Relaxed structures: amorphous Sb17Ge11Si6Te66

A learned potential made each cell by melting and quenching, and DFT then relaxed it at 0 K.

A cell of the glass, with its volume free (Ge11Sb16Si6Te64), relaxed in r2SCAN+rVV10:
97
Lattice="14.9345 0 0 0 14.9345 0 0 0 14.9345" pbc="T T T"
Si 3.28 2.501 0.14
Sb 4.506 8.869 0.215
Te 7.234 7.237 1.149
Ge 12.099 6.933 1.199
Te 2.739 0.304 1.28
Te 7.929 3.303 1.397
Te 14.162 8.528 1.377
Te 5.792 11.294 1.499
Te 12.786 4.436 1.647
Te 13.948 12.649 1.788
Te 3.771 4.162 1.943
Ge 11.193 13.246 1.966
Te 5.365 0.139 2.153
Sb 8.116 9.715 2.318
Te 11.579 0.966 2.526
Sb 12.32 10.167 2.939
Sb 14.329 0.21 3.138
Sb 5.872 2.786 3.249
Te 3.146 7.452 3.188
Te 10.628 7.72 3.173
Te 8.287 12.979 3.449
Sb 9.711 3.706 3.587
Te 2.47 11.292 3.914
Ge 13.643 4.551 4.132
Te 0.933 3.145 4.401
Te 5.863 5.888 4.47
Si 3.711 9.267 4.809
Te 10.707 12.69 4.762
Te 13.994 6.973 4.973
Te 6.229 9.456 4.995
Te 8.518 1.58 5.109
Te 3.317 14.932 5.245
Ge 11.222 0.499 5.369
Te 13.804 10.339 5.389
Te 8.423 5.423 5.582
Sb 6.315 12.416 5.606
Sb 2.036 6.147 5.71
Te 13.893 14.44 5.82
Te 12.038 3.366 5.882
Te 4.433 4.536 6.425
Te 2.89 12.418 6.416
Te 10.334 8.256 6.596
Sb 14.913 2.222 6.962
Te 2.808 8.606 7.067
Si 12.264 9.68 7.314
Te 6.21 14.897 7.42
Ge 13.005 5.979 7.458
Te 8.106 11.425 7.528
Te 2.76 1.392 7.602
Sb 9.19 3.034 7.569
Te 0.657 4.951 8.19
Te 10.51 0.359 8.283
Te 6.895 7.18 8.349
Ge 8.304 13.85 8.507
Te 11.646 11.749 8.636
Te 13.819 8.313 8.769
Te 14.35 12.217 8.78
Te 6.719 2.869 9.038
Ge 9.41 7.481 8.975
Te 10.748 5.393 9.748
Te 4.112 12.629 9.822
Si 6.583 5.258 9.94
Sb 1.784 14.35 9.965
Te 13.989 1.911 10.41
Te 4.208 5.562 10.778
Te 9.691 9.35 10.756
Te 1.871 9.482 10.896
Ge 12.149 7.796 11.025
Te 8.221 12.96 11.036
Sb 0.91 3.996 11.084
Si 14.904 11.187 11.072
Ge 5.456 14.702 11.056
Te 3.191 1.494 11.179
Te 9.267 2.056 11.672
Te 8.01 5.418 12.031
Te 14.056 5.944 12.196
Te 11.927 13.769 12.419
Te 13.09 10.156 12.453
Ge 3.355 11.53 12.466
Te 0.851 13.105 12.474
Si 9.518 14.61 12.506
Te 5.604 9.601 12.604
Ge 12.922 1.211 12.733
Sb 0.638 8.417 13.324
Sb 5.318 5.312 13.354
Te 4.769 13.781 13.532
Te 11.078 2.812 13.611
Sb 8.525 8.24 13.564
Te 5.395 2.428 13.666
Te 10.913 6.586 13.822
Sb 7.115 12.123 14.005
Te 1.031 3.52 14.277
Te 2.647 6.48 14.293
Te 14.658 1.034 14.68
Te 8.539 14.595 14.797
Te 2.166 10.538 14.908
Te 9.723 10.501 14.924

A cell of the glass, with its volume free (Ge11Sb18Si6Te68), relaxed in r2SCAN+rVV10:
103
Lattice="15.4161 0 0 0 15.4161 0 0 0 15.4161" pbc="T T T"
Te 3.725 6.126 0.104
Te 4.703 13.651 0.106
Te 9.788 8.707 0.162
Sb 10.744 11.368 0.407
Te 0.089 7.132 0.615
Te 1.678 13.105 1.005
Te 5.339 9.91 1.081
Te 1.6 10.327 1.224
Ge 7.612 0.778 1.385
Si 14.532 10.509 1.537
Te 10.005 1.832 1.595
Te 5.698 2.572 1.628
Te 0.501 4.67 1.774
Si 4.68 7.629 1.937
Te 1.689 1.409 2.17
Te 13.527 8.297 2.222
Te 13.453 14.402 2.282
Si 4.965 14.342 2.536
Si 4.062 1.057 2.886
Te 6.646 6.406 2.965
Si 13.646 12.005 3.069
Te 11.312 11.011 3.214
Te 7.331 14.55 3.408
Te 13.303 2.552 3.546
Sb 8.864 8.177 3.465
Te 6.656 10.662 3.458
Sb 2.75 4.857 3.606
Te 10.334 5.735 3.561
Te 2.79 7.704 3.658
Sb 1.086 14.126 3.849
Te 3.675 12.648 3.997
Sb 14.123 5.106 4.416
Te 15.075 11.886 5.099
Te 4.135 1.506 5.408
Te 9.557 2.422 5.437
Sb 5.637 8.858 5.59
Si 12.103 2.393 5.753
Te 1.094 4.41 5.789
Te 12.439 9.218 5.808
Te 10.218 14.481 5.929
Te 6.604 4.764 6.205
Sb 9.586 5.144 6.248
Te 9.251 11.845 6.178
Te 8.341 8.53 6.318
Te 5.118 13.364 6.281
Te 1.782 0.316 6.424
Te 12.658 4.541 6.952
Te 12.927 0.404 7.193
Sb 14.405 7.587 7.242
Ge 5.578 11.011 7.354
Te 3.897 6.976 7.72
Te 0.796 9.638 8.011
Sb 11.247 10.193 8.194
Sb 9.722 0.79 8.288
Te 13.228 12.233 8.332
Te 14.915 1.978 8.595
Te 7.772 11.873 8.567
Te 6.828 0.278 8.664
Ge 6.854 4.475 8.761
Ge 2.987 14.768 8.862
Te 0.604 5.666 9.268
Te 12.525 7.763 9.347
Te 3.86 11.081 9.378
Te 9.254 4.101 9.536
Te 3.118 2.082 9.601
Ge 5.775 2.439 9.694
Ge 5.482 6.332 9.66
Sb 2.195 7.95 9.934
Te 0.479 14.564 10.061
Te 9.898 14.063 10.204
Te 7.014 8.363 10.352
Sb 14.318 10.174 10.504
Te 13.13 2.752 10.601
Sb 12.535 13.417 10.847
Ge 5.444 10.269 11.296
Te 3.776 5.582 11.538
Sb 14.272 5.872 11.503
Te 11.593 10.878 11.715
Te 0.698 12.179 11.703
Te 4.188 14.133 11.818
Te 10.435 6.496 11.862
Sb 6.916 14.747 11.872
Te 7.385 11.761 12.114
Ge 3.62 1.281 12.217
Te 6.094 2.327 12.341
Te 0.115 8.34 12.446
Te 10.079 2.377 12.59
Sb 15.196 1.889 12.668
Te 7.469 6.937 13.079
Te 0.73 4.447 13.155
Te 3.816 9.503 13.195
Ge 4.869 7.104 13.405
Ge 10.167 4.725 13.791
Sb 11.919 7.829 13.919
Te 11.317 14.254 13.94
Te 2.3 1.437 14.495
Ge 11.148 1.312 14.674
Te 13.438 11.142 14.737
Sb 13.985 14.147 14.913
Te 7.437 14.342 14.879
Te 12.407 5.278 15.028
Te 13.69 1.874 15.179
Te 8.197 5.34 15.373

A cell of the glass, with its volume free (Ge11Sb16Si6Te64), relaxed in r2SCAN+rVV10:
97
Lattice="14.9885 0 0 0 14.9885 0 0 0 14.9885" pbc="T T T"
Ge 13.864 0.876 0.046
Te 10.18 3.011 0.456
Te 13.06 5.945 0.629
Sb 10.214 11.432 0.699
Te 3.799 5.286 1.197
Sb 5.994 7.134 1.307
Te 0.967 2.84 1.436
Te 8.114 14.324 1.352
Te 3.013 11.081 1.493
Te 14.889 13.751 1.628
Sb 9.835 7.097 1.694
Te 4.028 0.038 1.879
Te 14.12 9.852 2.03
Te 8.471 9.628 2.132
Te 11.705 1.56 2.399
Si 13.499 7.477 2.595
Sb 13.861 4.154 2.87
Te 7.729 5.629 2.982
Te 11.962 11.594 3.085
Si 3.959 12.805 3.055
Te 7.706 1.407 3.183
Sb 1.31 0.5 3.398
Te 6.236 12.036 3.818
Te 0.354 6.435 3.927
Te 3.841 8.324 4.002
Te 11.437 7.247 4.081
Te 4.841 3.933 4.395
Ge 10.014 1.008 4.542
Ge 10.29 9.99 4.576
Te 13.631 0.382 4.837
Te 9.689 12.822 4.951
Te 0.588 11.497 5.084
Te 2.611 13.363 5.181
Ge 5.396 10.032 5.316
Sb 2.132 3.443 5.485
Ge 4.428 6.237 5.525
Te 6.079 0.256 5.729
Te 13.801 2.976 5.747
Te 9.03 3.45 5.805
Te 7.599 8.689 5.755
Te 12.597 10.529 6.321
Ge 11.466 13.017 7.045
Si 7.406 1.936 7.077
Te 2.558 5.615 7.251
Te 6.183 6.966 7.298
Sb 1.802 9.378 7.51
Te 4.412 11.008 7.528
Te 2.036 1.545 7.62
Te 14.504 7.442 7.944
Sb 10.788 2.425 8.1
Sb 0.065 11.612 8.167
Te 5.857 3.53 8.342
Te 10.36 7.6 8.307
Te 7.748 11.573 8.304
Te 5.356 14.431 8.39
Te 8.79 0.391 8.501
Ge 12.504 9.022 8.46
Te 13.142 4.422 8.621
Si 4.264 1.649 8.842
Te 10.292 11.907 9.318
Te 12.251 0.178 9.881
Ge 11.285 5.778 9.939
Te 1.883 13.119 9.857
Te 9.447 3.955 10.05
Te 2.57 8.671 10.223
Te 7.471 8.121 10.539
Te 13.395 10.355 10.543
Sb 14.103 2.508 10.582
Sb 6.43 10.76 10.655
Te 1.147 4.776 10.787
Sb 0.035 7.571 11.036
Te 3.886 1.729 11.343
Ge 2.995 11.252 11.626
Sb 14.455 13.387 11.743
Te 4.44 5.766 11.896
Sb 6.153 3.256 12.029
Te 8.613 0.61 12.156
Ge 11.268 0.715 12.26
Te 11.847 6.66 12.315
Te 10.096 9.04 12.433
Si 6.225 7.494 12.624
Te 8.354 11.582 12.724
Te 12.392 3.047 12.838
Te 4.836 13.351 12.942
Te 0.803 0.574 12.973
Te 0.765 11.317 13.326
Te 1.173 4.02 13.53
Te 4.708 9.186 13.731
Te 1.247 7.876 13.88
Te 12.161 13.802 13.859
Si 2.791 5.914 13.974
Te 7.719 6.245 14.177
Te 11.994 9.614 14.523
Ge 8.311 1.327 14.639
Sb 6.158 11.546 14.628
Te 6.017 2.589 14.765
Sb 2.316 13.404 14.839

A cell of the glass, with its volume free (Ge11Sb18Si6Te68), relaxed in r2SCAN+rVV10:
103
Lattice="15.3073 0 0 0 15.3073 0 0 0 15.3073" pbc="T T T"
Te 13.904 0.746 0.036
Te 6.924 15.27 0
Sb 5.593 2.646 0.169
Te 13.711 11.548 0.262
Te 9.802 3.293 0.64
Sb 12.141 9.079 0.749
Sb 0.268 2.955 1.08
Te 6.227 6.249 1.111
Ge 11.96 4.556 1.413
Te 1.971 5.48 1.646
Si 5.808 8.702 1.648
Te 14.582 7.78 1.789
Te 1.729 12.585 1.818
Te 9.823 14.769 1.9
Te 3.299 8.974 1.978
Sb 8.93 12.037 2.002
Sb 2.154 1.196 2.545
Ge 4.35 5.35 2.79
Te 11.009 6.597 2.824
Te 4.574 2.669 3.049
Te 13.482 3.177 3.046
Te 11.31 10.991 3.138
Si 3.261 11.161 3.247
Te 13.522 14.624 3.284
Te 5.4 12.46 3.351
Te 7.298 8.808 3.734
Te 14.952 10.692 3.843
Ge 13.351 7.059 4.016
Te 7.162 0.143 4.319
Te 7.882 4.346 4.285
Sb 10.988 14.191 4.429
Si 6.542 10.888 4.993
Ge 14.471 13.008 5.049
Te 1.465 5.689 5.109
Te 4.1 6.563 5.054
Te 1.094 1.436 5.163
Si 8.323 2.098 5.386
Te 10.785 1.592 5.476
Te 2.304 10.573 5.527
Te 13.686 4.964 5.637
Te 13.825 8.986 5.816
Te 1.518 14.039 5.766
Te 8.515 12.051 6.03
Sb 4.835 15.071 5.993
Sb 10.933 10.363 6.172
Sb 7.195 6.112 6.435
Te 9.848 7.3 6.726
Te 4.88 10.528 6.84
Te 12.648 12.678 6.912
Te 4.653 2.283 7.182
Ge 7.189 2.282 7.486
Te 14.124 6.541 8.051
Te 1.349 3.526 8.179
Te 6.151 13.662 8.163
Te 11.25 3.635 8.272
Te 7.666 4.494 8.718
Te 13.917 0.567 8.77
Te 3.513 6.978 8.915
Ge 7.558 0.42 9.027
Si 9.289 8.366 8.969
Te 10.015 14.683 9.114
Te 10.805 10.333 9.183
Te 0.164 12.262 9.242
Te 6.813 8.83 9.273
Ge 11.63 1.433 9.602
Ge 14.732 2.841 9.78
Si 2.266 5.055 9.971
Te 15.101 9.613 9.954
Sb 12.954 4.951 10.092
Te 2.887 15.274 10.269
Sb 5.698 5.883 10.837
Te 9.936 6.671 10.753
Te 7.908 12.142 10.934
Ge 1.934 13.009 11.011
Te 3.99 3.635 11.127
Te 3.841 11.232 11.257
Sb 5.451 13.866 11.258
Sb 2.273 8.499 11.365
Te 6.999 0.998 11.489
Te 0.63 6.077 11.612
Te 12.099 12.9 11.802
Ge 9.524 14.128 11.821
Te 0.408 2.104 12.094
Te 11.238 1.943 12.184
Te 6.61 9.376 12.247
Sb 9.976 8.904 12.537
Sb 14.296 10.764 12.766
Te 7.161 4.131 12.953
Te 4.651 7.4 13.086
Te 12.77 8.332 13.157
Ge 13.506 2.465 13.434
Te 1.021 13.337 13.475
Sb 9.767 4.95 13.63
Te 0.997 9.097 14.112
Te 4.698 14.126 14.176
Te 3.283 1.52 14.4
Te 3.002 4.537 14.486
Te 13.355 4.958 14.484
Sb 11.8 13.442 14.547
Te 9.621 11.633 14.605
Sb 2.758 11.331 14.673
Te 9.21 7.475 14.868
Te 6.4 10.399 15.216

A cell of the glass, with its volume free (Ge11Sb16Si6Te64), relaxed in r2SCAN+rVV10:
97
Lattice="15.0197 0 0 0 15.0197 0 0 0 15.0197" pbc="T T T"
Te 1.023 3.559 0.012
Te 2.054 7.711 0.405
Te 4.132 11.828 0.443
Ge 9.184 11.16 0.614
Sb 3.725 4.672 0.651
Te 13.067 6.293 0.848
Te 14.195 10.693 0.752
Te 14.039 14.856 0.778
Te 11.099 2.837 1.018
Sb 1.766 0.349 1.244
Te 8.695 0.906 1.233
Te 4.987 2.244 1.406
Te 6.547 5.993 1.648
Te 11.004 12.667 1.724
Te 6.774 13.798 1.916
Ge 13.517 8.586 2.125
Ge 13.123 1.64 2.431
Te 7.613 10.172 2.412
Te 2.554 12.881 2.426
Sb 9.161 7.758 2.603
Sb 7.167 3.463 2.875
Si 2.288 7.5 2.907
Sb 14.967 3.6 3.074
Te 4.278 8.979 3.244
Sb 9.327 14.198 3.402
Te 2.815 5.156 3.67
Te 11.504 9.119 3.737
Te 10.321 4.609 3.827
Te 1.397 1.341 3.894
Sb 4.99 14.669 4.013
Te 0.246 8.462 4.098
Ge 5.483 6.586 4.152
Te 13.396 12.782 4.277
Te 12.197 0.301 4.607
Sb 12.365 6.284 4.945
Te 7.914 7.821 5.218
Te 5.138 12.115 5.249
Te 6.147 3.88 5.475
Te 9.347 11.529 5.583
Te 0.736 12.642 5.677
Te 7.202 0.525 5.894
Te 14.019 3.921 5.937
Sb 8.814 5.327 6.381
Te 3.037 8.768 6.364
Sb 1.133 5.703 6.51
Ge 7.328 12.91 6.451
Te 14.556 0.957 7.372
Te 11.213 6.724 7.427
Te 12.988 10.169 7.443
Sb 11.365 12.6 7.377
Te 3.144 14.704 7.505
Te 2.967 3.814 7.701
Te 5.325 9.524 7.744
Si 14.803 11.81 7.916
Ge 5.629 0.135 8.146
Sb 5.267 6.679 8.078
Te 10.113 0.841 8.345
Ge 1.727 1.652 8.537
Te 14.813 6.969 8.728
Ge 1.897 8.532 8.742
Te 6.861 12.989 9.017
Te 7.63 5.814 9.208
Te 13.942 13.783 9.319
Te 1.458 10.951 9.595
Te 5.895 2.135 9.732
Te 10.179 11.587 9.704
Te 10.611 3.529 9.83
Te 13.62 2.82 10.419
Te 3.733 7.443 10.436
Te 7.73 9.279 10.847
Ge 12.61 11.805 10.83
Te 9.963 14.809 10.892
Sb 2.308 4.878 10.985
Te 1.306 1.828 11.175
Sb 3.062 14.048 11.583
Te 11.257 5.809 11.704
Te 4.412 11.334 11.656
Te 13.412 9.465 11.798
Sb 6.654 0.401 11.855
Si 9.953 2.12 11.885
Sb 6.879 6.924 12.196
Te 0.206 6.451 12.306
Si 6.581 10.506 12.749
Ge 13.307 4.173 12.787
Te 4.483 4.482 12.765
Te 7.801 2.744 13.044
Te 0.948 13.157 13.147
Te 11.945 12.843 13.19
Te 11.859 1.715 13.522
Te 4.396 0.391 13.577
Te 9.289 5.771 13.647
Ge 2.393 10.85 13.625
Te 7.869 12.461 13.715
Si 12.497 10.491 13.879
Te 5.958 8.66 14.33
Te 10.419 9.15 14.543
Si 0.33 5.995 14.794

A cell of the glass, with its volume free (Ge11Sb18Si6Te68), relaxed in r2SCAN+rVV10:
103
Lattice="15.3674 0 0 0 15.3674 0 0 0 15.3674" pbc="T T T"
Te 6.173 1.389 0.016
Te 3.1 8.163 0.222
Ge 15.306 10.643 0.269
Te 13.844 15.218 0.479
Te 4.185 4.186 1.146
Te 7.112 10.739 1.074
Te 10.088 13.327 1.1
Si 14.686 2.082 1.331
Sb 3.539 1.268 1.497
Ge 7.426 13.345 1.624
Te 3.324 13.594 1.646
Sb 11.372 0.818 1.743
Te 12.702 3.482 1.915
Te 11.284 9.181 2.084
Te 8.196 3.444 2.321
Ge 7.318 0.742 2.628
Sb 1.762 4.835 2.798
Sb 12.671 11.532 2.784
Te 2.995 7.503 2.898
Te 0.128 10.897 2.887
Te 0.965 1.746 3.245
Sb 0.585 14.045 3.248
Sb 6.264 7.161 3.455
Te 4.249 10.547 3.622
Sb 5.534 4.309 3.699
Te 9.162 6.603 4.025
Ge 4.217 14.059 4.086
Te 12.839 6.967 4.159
Te 5.235 1.082 4.371
Te 9.497 0.508 4.461
Te 6.078 12.372 4.799
Te 13.343 14.787 4.818
Sb 9.46 3.682 4.866
Te 9.823 11.493 5.044
Te 15.139 5.679 5.123
Te 3.061 4.604 5.266
Ge 13.474 3.521 5.352
Te 12.44 10.829 5.567
Te 2.117 13.704 5.586
Si 4.126 9.528 5.911
Te 5.827 7.646 6.169
Te 1.746 8.808 6.394
Sb 10.326 13.909 6.411
Te 7.194 4.062 6.504
Si 11.969 7.012 6.546
Te 9.549 7.737 6.54
Te 15.331 2.245 7.01
Si 13.882 0.174 7.169
Te 7.592 14.083 7.292
Te 11.997 4.663 7.47
Te 4.812 11.162 7.769
Te 3.179 1.262 8.035
Te 13.462 8.479 7.966
Te 11.714 1.051 8.297
Sb 7.832 11.574 8.603
Te 15.081 13.818 8.564
Te 8.003 2.269 8.677
Te 1.315 5.461 8.691
Te 1.306 10.122 8.91
Te 5.229 5.159 9.237
Sb 3.791 8.873 9.294
Te 10.802 12.395 9.341
Sb 14.368 3.816 9.494
Sb 5.161 0.001 9.687
Ge 1.472 0.062 9.66
Si 10.9 14.804 10.137
Sb 2.984 3.662 10.38
Ge 12.957 7.678 10.448
Si 6.747 3.563 10.473
Te 7.335 8.37 10.546
Te 10.266 7.535 10.552
Te 3.113 13.821 10.901
Te 8.717 0.313 11.006
Te 11.402 3.361 11.043
Ge 1.298 6.963 11.027
Te 6.588 12.364 10.962
Te 0.405 1.861 11.258
Te 13.601 9.965 11.549
Te 5.248 1.981 11.811
Te 14.337 5.823 11.833
Te 4.164 9.535 11.995
Te 12.526 14.65 12.088
Ge 10.24 5.436 12.159
Sb 5.345 6.806 12.238
Te 1.207 9.916 12.171
Te 10.074 11.308 12.363
Ge 7.525 10.314 12.48
Te 7.778 4.547 12.616
Te 2.694 5.353 12.757
Sb 12.5 1.89 13.288
Sb 9.564 14.217 13.631
Ge 12.579 9.177 14.011
Te 1.763 11.845 14.196
Te 2.055 1.062 14.39
Te 6.657 14.149 14.426
Te 11.18 5.926 14.543
Te 9.996 1.674 14.651
Te 13.112 11.762 14.837
Te 0.554 3.319 14.883
Te 5.743 7.373 15.034
Te 8.884 7.408 15.124
Te 14.84 8.144 15.194
Sb 9.682 10.225 15.322
